Relaxed surfaces of SnO2 (P21/c)

Miller indices refer to the conventional cell with roughly a = 8.1 Å, b = 4.7 Å, c = 5.7 Å, beta = 102.4°. A slab's termination, or an adsorbate's site, needn't be the most stable one. Unless it was free, the lattice is the bulk crystal's, which may come from another functional.

A (011) slab (36 O and 18 Sn atoms), relaxed in r2SCAN:
54
Lattice="7.4426 0 0 -1.3523 7.9836 0 0 0 24.7992" pbc="T T F"
O 0.146 0.685 7.148
O 3.962 3.868 7.611
O 0.16 5.81 7.856
O 4.878 1.241 7.979
Sn 6.74 2.104 8.195
Sn 3.002 2.28 8.198
O 1.147 3.097 8.252
O 2.58 0.349 8.575
Sn -0.69 7.394 8.627
O 4.829 6.55 8.713
Sn 3.048 7.48 8.928
O 6.256 3.748 9.256
Sn 4.427 4.656 9.436
Sn 0.678 4.745 9.465
O 2.546 5.597 9.452
O -0.165 1.009 9.803
O 3.525 2.852 10.071
O -0.134 6.387 10.436
O 4.59 0.133 10.812
O 0.933 3.574 11.188
O 4.652 5.333 11.387
O 1.953 0.857 11.692
Sn 0.069 1.748 11.676
Sn 3.746 1.757 11.764
O 5.669 2.585 11.875
O 1.972 6.074 12.403
Sn 0.099 6.969 12.4
Sn 3.821 6.969 12.4
O 5.669 7.864 12.396
O 3.325 3.369 12.925
Sn 5.248 4.197 13.035
Sn 1.482 4.206 13.123
O -0.402 5.097 13.107
O 4.342 0.621 13.413
O 0.619 2.38 13.612
O 4.404 5.821 13.988
O 0.333 7.55 14.364
O 5.468 3.102 14.728
O 1.716 4.946 14.997
O 6.448 0.358 15.347
Sn 0.873 1.209 15.335
Sn 4.567 1.298 15.363
O 2.738 2.206 15.543
Sn 4.593 6.458 15.871
O 2.813 7.387 16.087
O 6.414 5.605 16.224
Sn 0.889 6.543 16.172
O 0.404 2.857 16.548
Sn 5.992 3.674 16.601
Sn 2.253 3.85 16.604
O 4.116 4.714 16.82
O 1.392 0.144 16.943
O 5.032 2.086 17.188
O 1.405 5.269 17.651

A (011) slab with OH added as an adsorbate (1 H, 37 O and 18 Sn atoms, net moment 1 μB), relaxed in r2SCAN with the first 28 atoms held:
56
Lattice="7.4426 0 0 -1.3523 7.9836 0 0 0 24.7992" pbc="T T F"
O 0.146 0.685 5.898
O 3.962 3.868 6.361
O 0.16 5.81 6.606
O 4.878 1.241 6.729
Sn 6.74 2.104 6.945
Sn 3.002 2.28 6.948
O 1.147 3.097 7.002
O 2.58 0.349 7.325
Sn -0.69 7.394 7.377
O 4.829 6.55 7.463
Sn 3.048 7.48 7.678
O 6.256 3.748 8.006
Sn 0.678 4.745 8.215
Sn 4.427 4.656 8.186
O 2.546 5.597 8.202
O -0.165 1.009 8.553
O 3.525 2.852 8.821
O -0.134 6.387 9.186
O 4.59 0.133 9.562
O 0.933 3.574 9.938
O 4.652 5.333 10.137
O 1.953 0.857 10.442
Sn 0.069 1.748 10.426
Sn 3.746 1.757 10.514
O 5.669 2.585 10.625
Sn 0.099 6.969 11.15
Sn 3.821 6.969 11.15
O 5.669 7.864 11.146
O 1.971 6.073 11.186
O 3.331 3.376 11.661
Sn 5.249 4.199 11.785
Sn 1.487 4.2 11.924
O -0.402 5.095 11.872
O 4.342 0.615 12.146
O 0.583 2.384 12.36
O 4.411 5.833 12.739
O 0.303 7.551 13.122
O 5.439 3.102 13.506
O 1.723 4.897 13.816
Sn 0.874 1.235 14.084
Sn 4.497 1.309 14.062
O 6.423 0.415 14.175
O 2.71 2.25 14.186
Sn 4.574 6.481 14.619
O 2.798 7.409 14.819
Sn 0.892 6.532 14.917
O 6.409 5.659 14.957
O 0.333 2.856 15.331
Sn 5.97 3.73 15.35
Sn 2.253 3.805 15.529
O 4.137 4.746 15.581
O 1.502 0.214 15.697
O 4.995 2.067 15.977
O 1.374 5.319 16.426
H 2.656 1.615 16.734
O 2.994 2.513 16.957

A (011) slab with OH added as an adsorbate (1 H, 37 O and 18 Sn atoms, net moment 1 μB), relaxed in r2SCAN with the first 28 atoms held:
56
Lattice="7.4426 0 0 -1.3523 7.9836 0 0 0 24.7992" pbc="T T F"
O 0.146 0.685 5.898
O 3.962 3.868 6.361
O 0.16 5.81 6.606
O 4.878 1.241 6.729
Sn 6.74 2.104 6.945
Sn 3.002 2.28 6.948
O 1.147 3.097 7.002
O 2.58 0.349 7.325
Sn -0.69 7.394 7.377
O 4.829 6.55 7.463
Sn 3.048 7.48 7.678
O 6.256 3.748 8.006
Sn 0.678 4.745 8.215
Sn 4.427 4.656 8.186
O 2.546 5.597 8.202
O -0.165 1.009 8.553
O 3.525 2.852 8.821
O -0.134 6.387 9.186
O 4.59 0.133 9.562
O 0.933 3.574 9.938
O 4.652 5.333 10.137
O 1.953 0.857 10.442
Sn 0.069 1.748 10.426
Sn 3.746 1.757 10.514
O 5.669 2.585 10.625
Sn 0.099 6.969 11.15
Sn 3.821 6.969 11.15
O 5.669 7.864 11.146
O 1.963 6.093 11.172
O 3.321 3.35 11.7
Sn 1.488 4.21 11.845
Sn 5.259 4.173 11.859
O -0.394 5.107 11.861
O 4.357 0.631 12.166
O 0.592 2.396 12.327
O 4.38 5.82 12.727
O 0.283 7.577 13.141
O 5.475 3.144 13.592
O 1.726 4.871 13.73
Sn 0.777 1.263 14.018
Sn 4.581 1.336 14.127
O 6.441 0.322 14.188
O 2.664 2.084 14.348
Sn 4.514 6.398 14.631
Sn 0.856 6.444 14.805
O 2.737 7.37 14.765
O 6.365 5.668 14.953
O 0.374 2.814 15.286
Sn 2.214 3.782 15.386
O 4.035 4.678 15.569
Sn 5.954 3.678 15.739
O 1.416 0.145 15.753
O 4.902 2.026 15.957
O 1.358 5.27 16.354
O 6.339 4.224 17.568
H -0.275 4.724 17.56

A (011) slab (36 O and 18 Sn atoms), relaxed in HSE06+D4 with the first 28 atoms held:
54
Lattice="7.4426 0 0 -1.3523 7.9836 0 0 0 24.7992" pbc="T T F"
O 0.146 0.685 5.898
O 3.962 3.868 6.361
O 0.16 5.81 6.606
O 4.878 1.241 6.729
Sn 6.74 2.104 6.945
Sn 3.002 2.28 6.948
O 1.147 3.097 7.002
O 2.58 0.349 7.325
Sn -0.69 7.394 7.377
O 4.829 6.55 7.463
Sn 3.048 7.48 7.678
O 6.256 3.748 8.006
Sn 0.678 4.745 8.215
Sn 4.427 4.656 8.186
O 2.546 5.597 8.202
O -0.165 1.009 8.553
O 3.525 2.852 8.821
O -0.134 6.387 9.186
O 4.59 0.133 9.562
O 0.933 3.574 9.938
O 4.652 5.333 10.137
O 1.953 0.857 10.442
Sn 0.069 1.748 10.426
Sn 3.746 1.757 10.514
O 5.669 2.585 10.625
Sn 0.099 6.969 11.15
Sn 3.821 6.969 11.15
O 5.669 7.864 11.146
O 1.972 6.082 11.143
O 3.325 3.376 11.651
Sn 1.485 4.211 11.84
Sn 5.251 4.201 11.756
O -0.401 5.097 11.832
O 4.348 0.623 12.148
O 0.632 2.385 12.341
O 4.414 5.82 12.713
O 0.336 7.555 13.092
O 5.47 3.1 13.432
O 1.717 4.958 13.696
O 6.459 0.358 14.073
Sn 0.88 1.213 14.055
Sn 4.578 1.3 14.086
O 2.75 2.201 14.269
Sn 4.603 6.463 14.581
O 2.826 7.389 14.788
O 6.418 5.612 14.936
Sn 0.899 6.552 14.882
O 0.415 2.875 15.23
Sn 6.007 3.684 15.279
Sn 2.264 3.862 15.279
O 4.123 4.714 15.495
O 1.403 0.145 15.648
O 5.061 2.105 15.883
O 1.424 5.269 16.333

A (011) slab with OH added as an adsorbate (1 H, 37 O and 18 Sn atoms, net moment 1 μB), relaxed in HSE06+D4 with the first 28 atoms held:
56
Lattice="7.4426 0 0 -1.3523 7.9836 0 0 0 24.7992" pbc="T T F"
O 0.146 0.685 5.898
O 3.962 3.868 6.361
O 0.16 5.81 6.606
O 4.878 1.241 6.729
Sn 6.74 2.104 6.945
Sn 3.002 2.28 6.948
O 1.147 3.097 7.002
O 2.58 0.349 7.325
Sn -0.69 7.394 7.377
O 4.829 6.55 7.463
Sn 3.048 7.48 7.678
O 6.256 3.748 8.006
Sn 0.678 4.745 8.215
Sn 4.427 4.656 8.186
O 2.546 5.597 8.202
O -0.165 1.009 8.553
O 3.525 2.852 8.821
O -0.134 6.387 9.186
O 4.59 0.133 9.562
O 0.933 3.574 9.938
O 4.652 5.333 10.137
O 1.953 0.857 10.442
Sn 0.069 1.748 10.426
Sn 3.746 1.757 10.514
O 5.669 2.585 10.625
Sn 0.099 6.969 11.15
Sn 3.821 6.969 11.15
O 5.669 7.864 11.146
O 1.972 6.081 11.177
O 3.333 3.384 11.635
Sn 5.253 4.203 11.757
O -0.4 5.094 11.846
Sn 1.491 4.204 11.889
O 4.35 0.617 12.129
O 0.597 2.389 12.338
O 4.425 5.834 12.714
O 0.307 7.556 13.098
O 5.446 3.099 13.459
O 1.727 4.906 13.764
Sn 4.51 1.313 14.031
O 6.438 0.422 14.147
Sn 0.886 1.242 14.05
O 2.724 2.247 14.14
Sn 4.595 6.495 14.576
O 2.818 7.413 14.764
O 6.424 5.669 14.921
Sn 0.91 6.543 14.875
O 0.347 2.875 15.269
Sn 5.987 3.742 15.279
Sn 2.275 3.818 15.453
O 4.156 4.755 15.499
O 1.526 0.221 15.646
O 4.999 2.098 15.92
O 1.409 5.323 16.357
H 2.708 1.64 16.68
O 3.05 2.54 16.872
